Relaxed crystal structures

MnSiO3 (C2/c), relaxed in r2SCAN+U:
{"group": "C2/c", "cell": {"a": 9.914, "b": 9.254, "c": 5.361, "beta": 109.25}, "sites": [["Mn", "4e", 0, 0.8982, 0.25], ["Mn", "4e", 0, 0.258, 0.25], ["Si", "8f", 0.2978, 0.0858, 0.269], ["O", "8f", 0.1245, 0.0892, 0.161], ["O", "8f", 0.3742, 0.2389, 0.3608], ["O", "8f", 0.3523, 0.017, 1.0358]]}

BeMnSiO4 (I-4), relaxed in r2SCAN+U:
{"group": "I-4", "cell": {"a": 4.55, "c": 7.229}, "sites": [["Si", "2a", 0, 0, 0], ["Mn", "2b", 0, 0, 0.5], ["Be", "2c", 0, 0.5, 0.25], ["O", "8g", 0.1608, 0.2535, 0.1239]]}

BeMnSiO4 (Cc), relaxed in r2SCAN+U:
{"group": "Cc", "cell": {"a": 4.675, "b": 8.365, "c": 7.905, "beta": 98.64}, "sites": [["Si", "4a", 0.038, 0.3106, 0.06], ["Be", "4a", 0.0282, 0.6319, 0.9423], ["Mn", "4a", -0.0405, 0.0407, 0.3151], ["O", "4a", 0.3655, -0.0386, -0.0395], ["O", "4a", 0.8387, 0.1508, 0.072], ["O", "4a", 0.8083, 0.7748, 0.958], ["O", "4a", 0.1531, 0.3614, 0.2571]]}

BeMnSiO4 (I212121), relaxed in r2SCAN+U:
{"group": "I2_12_12_1", "cell": {"a": 5.911, "b": 6.73, "c": 6.829}, "sites": [["Mn", "4a", 0.0951, 0, 0.25], ["Be", "4b", 0.25, 0.5939, 0], ["Si", "4c", 0, 0.25, 0.8322], ["O", "8d", 0.2685, 0.2631, 0.3032], ["O", "8d", 0.4789, 0.4468, 0.0276]]}

BeMnSiO4 (Pc), relaxed in r2SCAN+U:
{"group": "Pn", "cell": {"a": 6.426, "b": 4.914, "c": 4.808, "beta": 90.36}, "sites": [["Si", "2a", 0, 0.8098, 0], ["Be", "2a", 0.2504, 0.3083, -0.0022], ["Mn", "2a", 0.4976, 0.7893, 0.989], ["O", "2a", 0.0502, 0.1248, 0.9111], ["O", "2a", 0.2036, 0.6251, 0.926], ["O", "2a", 0.7914, 0.7184, 0.831], ["O", "2a", 0.4533, 0.1958, 0.8332]]}

Mn2As2O7 (C2/m), relaxed in r2SCAN+U:
{"group": "C2/m", "cell": {"a": 6.781, "b": 8.774, "c": 4.822, "beta": 102.73}, "sites": [["Mn", "4h", 0, 0.3069, 0.5], ["As", "4i", 0.2307, 0, 0.9055], ["O", "2a", 0, 0, 0], ["O", "4i", 0.3949, 0, 0.2213], ["O", "8j", 0.2346, 0.1592, 0.7148]]}

MnHfO3 (R-3), relaxed in r2SCAN+U:
{"group": "R-3", "cell": {"a": 5.413, "c": 14.44}, "sites": [["Mn", "6c", 0, 0, 0.3614], ["Hf", "6c", 0, 0, 0.1473], ["O", "18f", 0.3079, 0.0168, 0.2461]]}

MnHfO3 (R3c), relaxed in r2SCAN+U:
{"group": "R3c", "cell": {"a": 5.39, "c": 14.367}, "sites": [["Mn", "6a", 0, 0, 0.286], ["Hf", "6a", 0, 0, 0.0025], ["O", "18b", 0.0468, 0.3527, 0.0709]]}
